Relaxed structures from a DFT study of Ge on Si's site next to interstitial H in Si3N4 (P63/m)

They can include metastable forms, forms that only their symmetry keeps from distorting, and reference structures, such as a clean host or a free molecule. Many lattices were held, and may come from another functional. Learned potentials proposed many of the starting structures, and made any amorphous part.

A supercell with the defect (1 Ge, 1 H, 48 N and 35 Si atoms, charge +1), relaxed in r2SCAN:
85
Lattice="3.8027 -6.5865 -5.8122 3.8027 6.5865 -5.8122 7.6055 0 5.8122" pbc="T T T"
N 6.229 -1.968 -9.448
N 9.999 -0.201 -9.442
N 6.593 2.174 -9.442
Si 5.395 -1.536 -7.992
Si 10.014 -1.145 -7.992
Si 7.417 2.682 -8
Si 9.819 1.523 -6.552
Si 7.815 -2.677 -6.541
N 6.232 -1.969 -6.539
N 9.983 -0.199 -6.542
Si 5.292 1.103 -6.529
N 6.623 2.173 -6.541
N 5.181 -4.622 -5.084
Si 3.6 -3.925 -5.087
N 3.812 -2.213 -5.073
N 8.623 -2.181 -5.09
N 11.392 -2.181 -5.089
Si 5.398 -1.537 -5.082
Si 12.983 -1.521 -5.078
Si 10.011 -1.147 -5.094
N 5.213 0.199 -5.084
N 12.813 0.205 -5.088
N 8.988 1.979 -5.101
Si 7.408 2.688 -5.083
N 4.829 4.426 -5.076
N 7.615 4.396 -5.083
Si 6.245 5.443 -5.078
Si 9.795 1.504 -3.664
N 3.794 2.196 -3.699
Si 6.016 -5.066 -3.635
N 7.602 -4.394 -3.638
N 10.365 -4.4 -3.617
Si 7.816 -2.682 -3.637
N 6.237 -1.967 -3.633
N 2.407 -0.208 -3.635
N 9.997 -0.209 -3.633
Si 12.819 1.141 -3.643
Si 5.18 1.158 -3.635
N 6.565 2.195 -3.649
N 11.41 2.194 -3.563
Si 4.008 3.916 -3.631
N 10.031 4.623 -3.632
N 8.935 1.996 -2.256
N 5.189 -4.608 -2.188
Si 11.196 -3.924 -2.173
N 3.812 -2.193 -2.177
N 8.624 -2.191 -2.186
N 11.415 -2.211 -2.189
Si 5.405 -1.514 -2.182
Si 10.029 -1.189 -2.195
Si 2.443 -1.145 -2.177
N 5.21 0.212 -2.186
N 12.83 0.2 -2.181
Si 7.356 2.701 -2.194
N 4.819 4.405 -2.183
N 7.593 4.405 -2.177
Si 9.182 5.072 -2.185
H 11.453 2.215 -1.936
N 11.48 2.229 -0.863
Si 8.987 -5.431 -0.729
N 7.607 -4.392 -0.707
N 10.39 -4.417 -0.721
Si 7.818 -2.676 -0.731
N 6.24 -1.961 -0.728
N 10.016 -0.284 -0.724
N 2.403 -0.207 -0.722
Si 5.184 1.155 -0.728
Si 2.215 1.517 -0.716
Ge 9.718 1.491 -0.706
N 3.804 2.195 -0.743
N 6.589 2.178 -0.727
Si 11.635 4.029 -0.713
N 10.021 4.611 -0.723
N 8.627 -2.191 0.73
Si 5.401 -1.51 0.721
Si 10.038 -1.188 0.744
N 5.212 0.21 0.725
Si 7.347 2.701 0.747
N 8.928 2.002 0.818
Si 7.811 -2.645 2.171
Si 5.175 1.153 2.182
Si 9.81 1.513 2.212
N 8.624 -2.149 3.629
N 5.208 0.206 3.635
N 8.98 1.961 3.652

A supercell with the defect (1 Ge, 1 H, 48 N and 35 Si atoms, charge +1), relaxed in HSE06:
85
Lattice="3.8027 -6.5865 -5.8122 3.8027 6.5865 -5.8122 7.6055 0 5.8122" pbc="T T T"
N 6.23 -1.968 -9.449
N 10 -0.201 -9.444
N 6.592 2.174 -9.443
Si 5.395 -1.537 -7.993
Si 10.016 -1.144 -7.993
Si 7.415 2.682 -8.001
Si 9.819 1.524 -6.551
Si 7.817 -2.677 -6.54
N 6.232 -1.97 -6.54
N 9.984 -0.198 -6.543
Si 5.291 1.103 -6.528
N 6.621 2.173 -6.541
N 5.181 -4.62 -5.083
Si 3.599 -3.925 -5.088
N 3.812 -2.213 -5.074
N 8.624 -2.181 -5.088
N 11.392 -2.181 -5.089
Si 5.398 -1.538 -5.083
Si 12.984 -1.522 -5.079
Si 10.012 -1.146 -5.094
N 5.212 0.199 -5.083
N 12.813 0.204 -5.086
N 8.987 1.978 -5.1
Si 7.406 2.688 -5.083
N 4.83 4.425 -5.075
N 7.615 4.396 -5.084
Si 6.246 5.444 -5.079
Si 9.795 1.505 -3.663
N 3.794 2.196 -3.7
Si 6.016 -5.065 -3.635
N 7.602 -4.394 -3.637
N 10.366 -4.402 -3.619
Si 7.817 -2.682 -3.636
N 6.237 -1.968 -3.634
N 2.405 -0.207 -3.636
N 9.997 -0.209 -3.633
Si 12.817 1.141 -3.642
Si 5.179 1.157 -3.634
N 6.565 2.194 -3.65
N 11.409 2.194 -3.56
Si 4.01 3.916 -3.63
N 10.031 4.622 -3.633
N 8.936 1.995 -2.252
N 5.188 -4.608 -2.186
Si 11.194 -3.923 -2.174
N 3.811 -2.192 -2.178
N 8.624 -2.191 -2.184
N 11.415 -2.21 -2.19
Si 5.405 -1.515 -2.182
Si 10.029 -1.188 -2.195
Si 2.443 -1.144 -2.178
N 5.21 0.212 -2.184
N 12.829 0.2 -2.179
Si 7.356 2.701 -2.194
N 4.82 4.405 -2.182
N 7.593 4.405 -2.178
Si 9.183 5.072 -2.186
H 11.455 2.216 -1.934
N 11.477 2.227 -0.865
Si 8.986 -5.431 -0.728
N 7.607 -4.392 -0.705
N 10.389 -4.417 -0.722
Si 7.819 -2.677 -0.73
N 6.24 -1.962 -0.729
N 10.011 -0.282 -0.724
N 2.402 -0.206 -0.723
Si 5.183 1.155 -0.727
Si 2.215 1.519 -0.716
Ge 9.72 1.491 -0.706
N 3.804 2.195 -0.742
N 6.589 2.178 -0.727
Si 11.636 4.027 -0.713
N 10.022 4.611 -0.724
N 8.627 -2.191 0.732
Si 5.401 -1.512 0.72
Si 10.038 -1.187 0.743
N 5.212 0.209 0.726
Si 7.348 2.702 0.745
N 8.932 2.004 0.814
Si 7.812 -2.646 2.173
Si 5.174 1.153 2.182
Si 9.81 1.516 2.212
N 8.625 -2.151 3.63
N 5.208 0.205 3.636
N 8.98 1.964 3.652

A supercell with the defect (1 Ge, 1 H, 48 N and 35 Si atoms, charge +1), relaxed in PBEsol:
85
Lattice="3.8027 -6.5865 -5.8122 3.8027 6.5865 -5.8122 7.6055 0 5.8122" pbc="T T T"
N 6.24 -1.978 -9.447
N 10.002 -0.188 -9.442
N 6.578 2.172 -9.442
Si 5.402 -1.55 -7.991
Si 10.025 -1.132 -7.991
Si 7.398 2.684 -8
Si 9.812 1.539 -6.551
Si 7.832 -2.679 -6.54
N 6.243 -1.978 -6.538
N 9.987 -0.185 -6.542
Si 5.274 1.093 -6.529
N 6.606 2.17 -6.54
N 5.172 -4.609 -5.083
Si 3.583 -3.922 -5.087
N 3.813 -2.212 -5.073
N 8.638 -2.18 -5.088
N 11.392 -2.181 -5.089
Si 5.405 -1.552 -5.082
Si 12.99 -1.539 -5.078
Si 10.021 -1.134 -5.094
N 5.205 0.185 -5.082
N 12.808 0.19 -5.089
N 8.978 1.992 -5.102
Si 7.389 2.689 -5.082
N 4.845 4.426 -5.074
N 7.614 4.396 -5.082
Si 6.254 5.456 -5.078
Si 9.787 1.52 -3.664
N 3.794 2.196 -3.704
Si 6.01 -5.051 -3.635
N 7.602 -4.394 -3.636
N 10.352 -4.404 -3.617
Si 7.833 -2.684 -3.636
N 6.247 -1.978 -3.632
N 2.411 -0.194 -3.634
N 10.003 -0.195 -3.633
Si 5.169 1.144 -3.634
Si 12.81 1.125 -3.644
N 6.551 2.19 -3.648
N 11.411 2.194 -3.551
Si 4.026 3.913 -3.63
N 10.04 4.611 -3.632
N 8.928 2.008 -2.253
N 5.179 -4.596 -2.187
Si 11.179 -3.921 -2.173
N 3.811 -2.193 -2.176
N 8.639 -2.186 -2.185
N 11.415 -2.209 -2.188
Si 5.41 -1.53 -2.181
Si 10.04 -1.172 -2.194
Si 2.452 -1.132 -2.177
N 5.203 0.197 -2.184
N 12.823 0.187 -2.181
Si 7.339 2.702 -2.192
N 4.835 4.405 -2.182
N 7.593 4.404 -2.176
Si 9.189 5.055 -2.184
H 11.452 2.215 -1.977
N 11.478 2.227 -0.872
Si 8.977 -5.444 -0.729
N 7.607 -4.392 -0.701
N 10.375 -4.419 -0.721
Si 7.835 -2.678 -0.731
N 6.249 -1.972 -0.727
N 10.025 -0.264 -0.723
N 2.405 -0.193 -0.721
Si 5.174 1.141 -0.727
Si 2.208 1.532 -0.715
Ge 9.719 1.513 -0.705
N 3.804 2.195 -0.744
N 6.576 2.172 -0.726
Si 11.651 4.019 -0.713
N 10.031 4.597 -0.723
N 8.643 -2.188 0.729
Si 5.407 -1.527 0.721
Si 10.05 -1.171 0.743
N 5.206 0.195 0.726
Si 7.331 2.703 0.746
N 8.921 2.015 0.816
Si 7.829 -2.644 2.171
Si 5.165 1.139 2.183
Si 9.804 1.529 2.212
N 8.639 -2.148 3.628
N 5.204 0.191 3.636
N 8.971 1.974 3.653

A supercell with the defect (1 Ge, 1 H, 48 N and 35 Si atoms, charge +1), relaxed in RPBE:
85
Lattice="3.8027 -6.5865 -5.8122 3.8027 6.5865 -5.8122 7.6055 0 5.8122" pbc="T T T"
N 6.24 -1.973 -9.447
N 9.999 -0.19 -9.442
N 6.582 2.17 -9.442
Si 5.402 -1.548 -7.992
Si 10.021 -1.133 -7.991
Si 7.402 2.682 -8
Si 9.813 1.536 -6.552
Si 7.829 -2.678 -6.54
N 6.243 -1.974 -6.538
N 9.981 -0.186 -6.542
Si 5.283 1.091 -6.529
N 6.612 2.167 -6.541
N 5.172 -4.615 -5.083
Si 3.586 -3.925 -5.087
N 3.813 -2.214 -5.072
N 8.634 -2.177 -5.089
N 11.391 -2.18 -5.09
Si 5.405 -1.55 -5.081
Si 12.99 -1.535 -5.078
Si 10.018 -1.134 -5.094
N 5.21 0.186 -5.082
N 12.813 0.192 -5.089
N 8.978 1.986 -5.103
Si 7.392 2.688 -5.083
N 4.841 4.43 -5.074
N 7.615 4.396 -5.083
Si 6.252 5.455 -5.077
Si 9.789 1.517 -3.666
N 3.793 2.196 -3.705
Si 6.01 -5.054 -3.635
N 7.602 -4.394 -3.637
N 10.353 -4.405 -3.616
Si 7.83 -2.683 -3.636
N 6.248 -1.972 -3.632
N 2.408 -0.197 -3.635
N 9.999 -0.197 -3.632
Si 5.171 1.146 -3.635
Si 12.811 1.128 -3.645
N 6.553 2.19 -3.65
N 11.41 2.194 -3.564
Si 4.022 3.914 -3.63
N 10.04 4.615 -3.632
N 8.924 2.003 -2.258
N 5.179 -4.6 -2.188
Si 11.182 -3.923 -2.173
N 3.812 -2.193 -2.176
N 8.635 -2.184 -2.185
N 11.416 -2.211 -2.189
Si 5.411 -1.526 -2.181
Si 10.038 -1.176 -2.195
Si 2.45 -1.134 -2.177
N 5.208 0.2 -2.185
N 12.828 0.188 -2.182
Si 7.34 2.702 -2.194
N 4.831 4.407 -2.182
N 7.592 4.405 -2.176
Si 9.189 5.058 -2.185
H 11.456 2.216 -1.948
N 11.482 2.229 -0.866
Si 8.979 -5.443 -0.729
N 7.607 -4.392 -0.704
N 10.379 -4.422 -0.72
Si 7.833 -2.676 -0.731
N 6.25 -1.966 -0.728
N 10.024 -0.271 -0.724
N 2.402 -0.196 -0.722
Si 5.177 1.143 -0.727
Si 2.209 1.529 -0.715
Ge 9.711 1.507 -0.704
N 3.804 2.195 -0.744
N 6.58 2.17 -0.726
Si 11.649 4.027 -0.713
N 10.029 4.599 -0.723
N 8.638 -2.185 0.729
Si 5.408 -1.523 0.721
Si 10.048 -1.175 0.744
N 5.211 0.198 0.726
Si 7.331 2.703 0.747
N 8.916 2.011 0.822
Si 7.825 -2.645 2.171
Si 5.167 1.141 2.183
Si 9.804 1.525 2.214
N 8.634 -2.143 3.627
N 5.209 0.193 3.636
N 8.97 1.968 3.654
